Relaxed structures: amorphous Sn44In30Zn26 oxide

A learned potential made each cell by melting and quenching, and DFT then relaxed it at 0 K.

A cell of the glass, with its volume free (In12O62Sn17Zn10), relaxed in r2SCAN+rVV10:
101
Lattice="10.8817 0 0 0 10.8817 0 0 0 10.8817" pbc="T T T"
O 1.776 4.117 0.022
Sn 8.356 6.928 0.035
Zn 10.749 4.418 0.311
Zn 0.225 7.764 0.634
O 4.214 4.743 0.709
O 7.818 1.289 0.876
O 2.046 7.273 0.902
O 9.245 8.422 0.918
Sn 8.568 10.284 1.044
O 9.948 2.849 1.148
Sn 3.194 3.006 1.071
O 10.019 5.999 1.081
O 3.775 9.871 1.143
Zn 0.381 1.462 1.333
O 6.796 3.669 1.341
O 6.456 9.924 1.39
O 4.82 1.796 1.464
Sn 5.897 5.43 1.476
O 10.644 10.559 1.525
O 5.07 7.421 1.577
O 7.517 6.652 2.001
O 2.068 1.645 2.054
Sn 3.246 8.173 2.231
In 8.25 2.675 2.407
Sn 4.99 0.108 2.511
O 2.91 3.878 2.97
O 8.59 9.882 3.005
In 9.26 6.097 3.08
O 5.555 5.553 3.533
In 6.294 7.742 3.493
O 1.802 9.003 3.549
In 10.752 9.904 3.503
O 9.133 4.158 3.642
O 4.606 9.194 3.613
O 6.419 0.992 3.698
O 3.012 6.847 3.724
O 10.457 7.599 3.903
O 3.83 0.864 4.046
O 9.089 1.565 4.068
In 2.131 2.228 4.102
Sn 3.701 5.07 4.354
Sn 7.936 10.854 4.623
O 7.928 6.579 4.776
O 1.244 0.292 4.903
Sn 1.335 7.295 4.961
O 7.029 9.014 5
In 3.122 10.043 5.06
O 1.823 5.405 5.34
O 0.528 2.753 5.448
Sn 9.272 3.144 5.381
O 3.688 3.173 5.435
O 9.65 9.937 5.365
In 5.305 1.677 5.481
Zn 6.725 5.206 5.684
O 7.202 3.244 5.789
Sn 8.953 8.029 5.773
O 4.743 5.451 6.065
O 2.498 8.424 6.215
O 6.967 0.466 6.37
O 10.748 7.377 6.481
Sn 0.365 0.942 6.608
Zn 0.782 4.439 6.637
O 9.747 4.685 6.577
O 4.365 10.753 6.667
Zn 6.279 9.521 6.856
O 9.445 1.823 6.986
Sn 3.991 4.09 7.367
Zn 7.405 1.972 7.481
O 5.181 8.036 7.451
O 8.062 8.596 7.454
O 5.065 2.367 7.593
O 7.11 5.636 7.581
O 2.017 1.408 7.753
O 0.01 10.292 7.767
O 2.117 4.161 7.959
Sn 3.276 8.217 8.065
In 8.71 4.642 8.418
Zn 0.102 7.193 8.401
Sn 3.89 0.834 8.463
Zn 9.253 9.499 8.58
O 2.003 6.833 8.655
Sn 5.984 6.698 8.813
O 4.485 5.316 8.863
O 2.935 9.947 9.033
O 7.542 2.752 9.221
Zn 1.45 2.877 9.225
O 9.393 6.425 9.276
O 10.291 3.671 9.367
O 5.476 0.095 9.629
In 0.96 10.385 9.622
O 0.059 8.585 9.763
O 4.31 7.707 9.868
O 3.759 2.293 9.971
O 6.942 8.228 9.961
O 8.978 10.747 9.972
In 9.343 1.928 10.104
O 0.636 1.393 10.223
In 2.919 5.874 10.318
O 6.825 5.677 10.446
In 6.075 2.121 10.685
Sn 5.318 9.238 10.755

A cell of the glass, with its volume free (In12O62Sn17Zn10), relaxed in r2SCAN+rVV10:
101
Lattice="10.88 0 0 0 10.88 0 0 0 10.88" pbc="T T T"
O 6.762 5.652 0.023
O 9.131 10.118 0.088
O 0.601 8.66 0.169
O 3.23 2.67 0.309
O 6.315 2.946 0.287
O 0.352 2.464 0.488
Zn 8.262 2.561 0.492
Sn 4.164 9.701 0.769
O 9.239 6.796 0.945
O 9.196 4.144 1.02
Sn 5.935 7.158 1.003
Sn 3.376 4.443 1.18
O 1.502 5.134 1.261
In 1.711 7.264 1.344
Zn 9.852 8.635 1.321
In 7.463 10.384 1.267
O 1.331 0.294 1.513
O 4.145 0.556 1.692
O 4.265 6.173 1.823
O 5.814 8.968 1.854
O 2.955 8.788 2.047
O 8.825 1.377 2.07
Sn 10.803 1.522 2.267
In 8.616 5.472 2.484
O 6.478 0.898 2.577
O 8.439 9.195 2.736
O 6.748 6.488 2.814
O 0.378 8.069 2.797
O 3.833 3.801 3.04
O 0.639 3.017 3.348
In 1.718 9.942 3.348
Sn 4.809 0.477 3.615
Zn 6.922 8.452 3.738
O 0.009 0.22 3.826
O 8.574 3.557 3.803
In 5.012 5.476 3.76
Sn 7.639 1.853 3.879
O 2.934 0.74 4.187
Zn 9.339 10.055 4.242
O 9.624 6.005 4.265
In 2.437 2.75 4.383
O 1.463 5.499 4.355
O 5.324 9.617 4.413
Sn 0.306 7.272 4.664
In 10.392 4.077 4.812
O 5.68 1.887 4.875
O 8.012 0.329 5.064
O 6.347 4.614 5.087
O 1.795 8.661 5.064
O 4.08 6.666 5.258
O 9.997 8.735 5.518
O 7.035 7.805 5.627
O 3.641 3.766 5.846
Sn 2.552 5.582 6.014
O 1.033 3.195 6.067
In 4.981 8.433 6.072
In 7.438 5.863 6.418
Sn 5.533 3.306 6.452
Zn 0.767 9.596 6.472
O 9.147 4.431 6.602
Zn 6.878 0.348 6.678
O 0.77 6.536 6.659
O 1.852 0.241 6.87
Zn 8.72 8.538 6.945
O 7.187 2.289 7.006
O 9.813 1.259 7.314
O 5.145 10.229 7.382
Sn 0.85 1.825 7.591
O 5.965 4.902 7.679
Zn 10.587 5.306 7.68
O 2.955 5.41 7.918
Sn 8.821 2.919 8.042
O 8.272 6.972 8.006
O 5.261 7.543 7.982
O 7.889 10.056 7.982
Zn 3.228 10.413 8.044
O 10.438 9.123 8.161
O 2.526 8.482 8.255
O 5.027 2.69 8.648
O 10.755 3.557 8.673
Zn 3.315 3.756 8.808
O 2.305 2.218 8.86
Sn 3.71 6.903 9.048
In 6.24 9.161 8.992
Sn 9.469 10.805 9.128
Sn 0.787 7.958 9.236
O 0.493 0.497 9.31
O 8.149 4.419 9.254
O 10.458 6.217 9.451
O 8.497 1.667 9.634
Sn 6.136 4.222 9.603
Sn 8.443 6.482 9.972
O 3.321 10.831 10.074
O 4.25 5.019 10.161
O 2.093 6.674 10.164
O 4.562 8.04 10.538
O 7.273 8.1 10.479
In 4.94 1.532 10.58
O 5.942 10.583 10.576
Sn 1.778 1.232 10.651
In 0.017 4.428 10.755

A cell of the glass, with its volume free (In12O62Sn17Zn10), relaxed in r2SCAN+rVV10:
101
Lattice="10.8179 0 0 0 10.8179 0 0 0 10.8179" pbc="T T T"
Zn 3.404 5.254 0.135
O 2.397 0.748 0.384
Sn 1.203 2.652 0.365
O 6.099 8.352 0.366
In 9.583 10.551 0.409
O 7.564 0.405 0.491
O 3.163 8.527 0.52
Zn 4.318 1.839 0.574
In 1.234 7.586 0.559
O 5.323 5.036 0.694
In 9.307 5.123 0.72
O 8.763 8.551 1.114
O 4.837 10.654 1.057
O 10.545 3.672 1.457
O 2.125 5.851 1.482
Sn 6.253 6.658 1.499
Sn 6.687 9.837 1.615
Sn 3.073 9.926 1.926
O 10.448 6.429 2.129
O 10.394 0.494 2.158
O 1.694 2.797 2.339
O 4.674 2.514 2.377
O 7.883 5.727 2.414
O 1.28 8.829 2.4
Sn 1.081 4.886 2.867
O 6.896 8.182 2.943
O 8.006 2.699 2.99
O 5.018 6.328 3.025
Sn 8.924 7.494 3.004
In 10.007 2.248 3.131
Zn 4.769 4.468 3.061
O 6.923 0.041 3.271
O 2.241 0.329 3.291
O 3.823 8.796 3.428
Sn 6.274 1.906 3.665
Sn 0.383 10.181 3.671
Sn 2.995 2.174 3.751
O 3.001 4.301 3.834
O 9.404 9.243 3.84
Zn 7.75 4.457 3.886
Zn 2.296 7.728 3.907
O 10.595 3.974 4.104
O 4.566 1.186 4.541
O 5.97 3.758 4.472
O 1.326 6.16 4.522
In 5.191 7.735 4.586
Zn 7.87 10.194 4.822
O 10.76 0.917 4.888
O 8.977 6.636 4.868
O 1.032 8.88 5.131
O 2.16 2.648 5.546
O 6.96 1.169 5.573
Zn 2.379 4.72 5.596
O 8.282 3.931 5.723
In 10.721 7.186 5.789
O 5.603 9.485 5.783
Zn 10.277 3.874 5.944
O 6.348 6.924 6.145
O 3.501 7.369 6.057
O 2.877 0.038 6.285
Sn 4.859 0.419 6.389
O 8.261 9.495 6.525
Sn 1.168 1.281 6.593
In 8.014 5.812 6.728
Sn 7.083 2.705 6.818
In 2.274 8.947 6.87
O 5.096 2.276 7.189
O 10.502 2.502 7.202
O 10.189 5.431 7.158
Sn 6.629 8.625 7.358
O 2.417 4.783 7.492
O 0.918 7.491 7.572
O 0.395 10.547 7.703
Zn 9.251 10.557 7.75
In 3.907 6.387 7.88
O 7.386 4.242 8.11
O 8.102 1.501 8.191
O 8.063 7.345 8.154
O 5.754 10.415 8.331
O 2.15 1.648 8.433
In 3.636 3.089 8.54
Sn 0.814 5.725 8.615
O 5.25 7.775 8.585
O 2.89 9.605 8.764
O 4.815 4.804 8.852
In 9.563 2.824 9.035
O 8.668 9.704 9.42
Sn 1.472 10.787 9.501
Zn 6.786 0.836 9.557
O 2.445 6.425 9.634
O 0.359 4.05 9.705
Sn 6.449 4.253 9.948
In 4.551 9.196 9.921
O 5.559 2.381 9.961
Sn 8.689 7.803 9.973
O 10.357 6.622 10.137
O 10.711 1.364 10.208
O 0.426 9.4 10.524
O 3.001 3.341 10.614
O 8.26 3.559 10.554
O 7.582 6.186 10.665

A cell of the glass, with its volume free (In10O59Sn17Zn10), relaxed in r2SCAN+rVV10:
96
Lattice="10.7403 0 0 0 10.7403 0 0 0 10.7403" pbc="T T T"
O 0.74 2.195 0.22
Sn 6.706 7.391 0.162
Sn 3.974 9.757 0.289
O 3.823 4.679 0.435
In 2.972 6.561 0.421
In 2.794 2.771 0.472
O 0.792 5.568 0.655
O 1.523 8.228 0.666
O 8.534 6.538 0.905
Sn 10.363 7.378 0.87
O 2.795 0.618 1.028
In 0.592 0.114 1.075
O 4.9 2.411 1.08
Zn 9.741 2.493 1.078
O 9.799 9.285 1.064
O 6.952 0.828 1.635
Sn 5.326 4.322 1.706
O 5.916 6.199 1.68
O 6.841 8.665 1.701
O 4.007 9.364 2.232
In 8.292 10.044 2.29
O 2.181 3.425 2.422
O 9.806 3.961 2.417
O 9.747 0.958 2.467
O 2.728 6.47 2.483
Sn 0.923 4.964 2.597
O 6.865 3.437 2.704
Zn 1.668 8.202 2.813
O 0.001 6.799 2.857
O 1.267 10.082 2.928
Sn 3.1 0.177 3.212
In 6.759 7.367 3.287
Sn 6.314 1.552 3.366
O 4.367 1.769 3.69
O 4.453 4.617 3.729
Zn 0.122 0.749 4.022
Sn 8.422 3.907 3.96
O 8.618 8.626 3.966
O 6.44 10.391 3.96
O 7.801 5.795 4.118
Zn 9.436 6.765 4.242
O 1.883 1.528 4.324
Sn 2.976 3.22 4.346
Sn 3.58 6.402 4.328
O 1.758 4.973 4.531
O 5.163 7.644 4.567
O 2.009 7.7 4.675
O 7.652 2.17 4.787
O 3.471 10.04 4.989
O 9.849 4.22 5.266
Sn 5.379 9.576 5.449
O 10.709 10.335 5.521
Sn 9.173 9.18 5.901
Sn 1.152 6.654 6.149
O 9.949 7.245 6.075
Zn 1.875 10.057 6.188
O 3.517 3.252 6.328
O 3.212 6.173 6.395
O 7.253 9.115 6.401
O 5.485 0.664 6.539
Zn 6.991 1.952 6.649
O 7.514 3.772 7.235
In 9.672 3.827 7.273
O 0.926 4.985 7.328
O 1.703 8.272 7.262
O 4.861 8.87 7.273
O 2.227 0.579 7.608
In 3.978 1.568 7.65
O 10.269 1.897 7.769
Sn 2.983 4.603 7.776
O 9.572 9.414 7.927
O 7.54 0.795 8.124
In 3.706 7.577 8.23
O 4.762 5.432 8.272
In 6.333 9.88 8.296
Sn 6.374 4.436 8.716
Zn 8.679 7.702 8.692
Zn 1.17 1.72 8.829
O 5.524 2.558 8.846
Sn 9.307 0.556 8.872
O 2.696 3.003 9.003
O 2.398 6.165 9.134
In 0.938 8.906 9.067
O 7.314 6.194 9.245
O 9.731 4.354 9.286
Zn 0.521 5.469 9.38
O 2.96 9.297 9.403
O 10.382 7.299 9.525
O 7.447 8.824 9.677
O 0.283 10.725 9.734
O 5.345 0.1 10.002
O 4.715 7.777 10.44
O 8.537 1.616 10.454
Sn 6.446 1.769 10.6
Zn 8.563 4.915 10.628
O 6.841 3.917 10.696

A cell of the glass, with its volume free (In12O62Sn17Zn10), relaxed in r2SCAN+rVV10:
101
Lattice="10.8047 0 0 0 10.8047 0 0 0 10.8047" pbc="T T T"
In 8.306 3.284 0.233
O 1.577 2.3 0.545
Zn 9.305 7.894 0.794
Zn 7.094 6.039 0.902
Zn 0.529 3.932 0.968
O 3.688 0.48 1.092
O 9.551 1.465 1.139
Zn 5.087 4.305 1.433
Zn 1.781 6.928 1.381
O 5.262 6.213 1.45
O 3.245 8.223 1.548
In 7.834 0.066 1.564
O 6.113 1.236 1.55
O 2.148 4.926 1.616
O 0.863 10.382 1.565
O 7.035 3.918 1.762
Sn 2.067 1.218 2.107
O 8.413 6.697 2.327
O 9.086 9.334 2.297
O 9.882 4.097 2.374
O 0.148 7.346 2.351
O 6.428 9.249 2.371
O 4.153 3.266 2.784
Sn 4.657 7.454 2.862
In 4.934 10.715 2.922
Sn 9.91 2.161 3.115
Sn 0.11 9.308 3.205
O 8.08 1.297 3.342
O 1.235 2.665 3.291
In 6.27 2.665 3.267
Sn 2.578 4.321 3.537
Sn 9.988 5.804 3.48
Sn 7.769 8.234 3.572
O 2.998 0.464 3.676
O 3.351 6.263 3.768
O 10.744 0.428 3.983
O 4.369 9.006 4.152
O 6.224 7.161 4.258
O 0.97 5.404 4.365
O 1.554 8.766 4.427
O 5.679 1.09 4.467
O 9.659 8.244 4.63
O 6.584 4.084 4.752
O 9.536 2.764 4.995
Zn 7.536 0.639 5.138
O 8.966 5.63 5.154
O 7.463 9.416 5.304
Sn 2.921 10.038 5.263
O 3.387 4.124 5.391
In 2.092 6.868 5.437
In 0.173 1.441 5.934
Sn 8.242 3.958 5.998
Sn 5.23 4.757 6.01
In 5.621 8.523 6.007
O 4.525 6.569 6.289
O 4.596 10.372 6.348
O 1.845 0.365 6.518
Sn 9.266 9.034 6.476
O 9.295 0.243 6.55
O 7.185 2.039 6.552
O 2.906 8.482 6.61
O 0.855 3.166 6.737
Zn 2.674 3.572 7.108
In 5.262 1.278 7.154
O 6.933 5.126 7.176
O 4.763 3.375 7.456
O 1.943 6.231 7.539
O 0.184 8.711 7.466
O 8.974 3.309 7.777
O 8.12 8.199 7.839
Zn 1.76 9.871 7.947
Sn 3.757 7.178 8.088
O 6.898 10.743 8.073
Sn 8.316 1.38 8.189
O 5.518 8.2 8.158
O 10.053 5.995 8.292
In 0.015 3.994 8.472
In 8.036 6.223 8.653
Sn 0.645 7.298 8.903
O 4.073 1.097 8.951
O 2.055 3.554 8.985
O 10.102 1.171 9.068
Zn 5.694 4.187 9.083
O 2.565 8.358 9.217
O 4.381 5.722 9.275
Sn 6.926 9.165 9.348
Zn 2.276 1.737 9.569
O 7.059 2.072 9.749
O 1.625 10.718 9.746
O 7.242 4.905 10.047
O 10.622 8.588 10.34
O 10.063 4.066 10.396
In 2.941 4.754 10.399
O 1.367 6.187 10.394
O 7.666 7.547 10.416
Sn 5.246 1.317 10.546
O 5.444 9.995 10.476
O 8.413 10.232 10.459
Sn 10.512 10.686 10.549
O 4.621 3.312 10.622
In 3.308 9.546 10.745

A cell of the glass, with its volume free (In12O62Sn17Zn10), relaxed in r2SCAN+rVV10:
101
Lattice="10.8554 0 0 0 10.8554 0 0 0 10.8554" pbc="T T T"
In 6.68 9.924 0.077
Zn 9.873 9.577 0.313
Sn 1.357 7.367 0.361
Sn 2.887 4.016 0.464
Sn 0.8 1.517 0.606
In 10.35 4.755 0.648
O 7.059 3.598 0.767
O 5.539 8.41 0.804
In 3.659 9.792 0.758
O 9.929 2.589 0.942
O 3.208 7.687 0.92
Sn 5.842 1.973 1.245
O 8.961 6.093 1.314
O 5.122 5.656 1.533
Sn 7.087 5.493 1.615
O 8.324 9.591 1.572
O 0.01 10.8 1.583
O 5.334 10.827 1.715
O 1.979 2.561 1.865
O 2.691 5.205 2.088
O 0.561 8.084 2.191
O 7.601 1.572 2.334
In 9.289 7.656 2.641
O 2.83 10.334 2.604
O 4.629 2.532 2.654
O 10.553 4.505 2.728
Zn 3.927 6.605 2.683
In 9.031 3.069 2.935
O 7.258 7.143 3.079
Sn 0.941 9.863 3.174
Sn 8.213 10.841 3.318
Zn 3.09 1.461 3.421
O 7.542 4.462 3.351
In 1.601 4.209 3.479
In 4.929 9.729 3.602
O 9.711 9.566 3.867
O 4.087 7.93 3.994
Zn 5.03 3.498 4.245
O 9.281 1.504 4.332
O 1.28 0.753 4.354
O 5.296 5.35 4.454
O 6.676 10.451 4.516
O 3.065 3.075 4.657
Sn 7.223 6.009 4.74
O 9.514 7.019 4.759
O 4.056 0.239 5.034
O 1.217 8.996 4.987
O 0.35 3.619 5.133
O 2.048 5.596 5.182
O 6.187 2.498 5.495
Sn 10.854 1.667 5.652
In 4.104 6.537 5.666
Sn 10.197 8.777 5.768
Zn 2.355 10.41 5.814
In 10.495 5.529 5.915
O 8.353 4.82 5.974
O 6.254 7.135 6.097
Sn 5.59 0.688 6.324
Sn 2.319 3.877 6.351
O 10.5 10.755 6.639
Sn 7.701 3.029 6.677
O 8.451 9.263 6.664
O 9.605 2.622 6.986
O 3.076 7.696 6.964
O 1.445 2.192 7.123
O 3.977 4.667 7.107
O 10.833 7.421 7.14
O 5.443 9.659 7.09
O 7.435 1.044 7.25
O 0.938 4.925 7.608
Sn 6.92 8.255 7.622
O 2.59 10.441 7.726
O 4.559 1.763 7.774
Zn 1.694 6.751 7.912
O 8.293 6.891 8.099
Sn 8.943 10.799 8.059
Sn 3.877 8.961 8.261
O 6.988 3.686 8.462
In 0.103 3.157 8.561
In 4.886 3.651 8.705
O 5.267 7.582 8.797
Zn 9.815 7.719 8.854
Zn 1.195 10.016 8.962
Zn 7.889 5.368 9.097
O 7.602 9.566 9.103
Zn 3.523 1.005 9.237
O 10.225 9.685 9.195
O 9.764 1.377 9.329
O 2.064 8.145 9.386
O 9.457 4.273 9.631
O 4.508 10.183 9.767
O 3.915 5.171 9.938
O 1.494 2.903 10.122
In 8.293 2.539 10.274
O 2.047 0.197 10.506
O 6.796 1.124 10.517
O 6.87 6.107 10.51
O 4.28 2.585 10.619
Sn 4.997 6.766 10.657
O 10.344 7.676 10.691
O 1.284 5.434 10.751
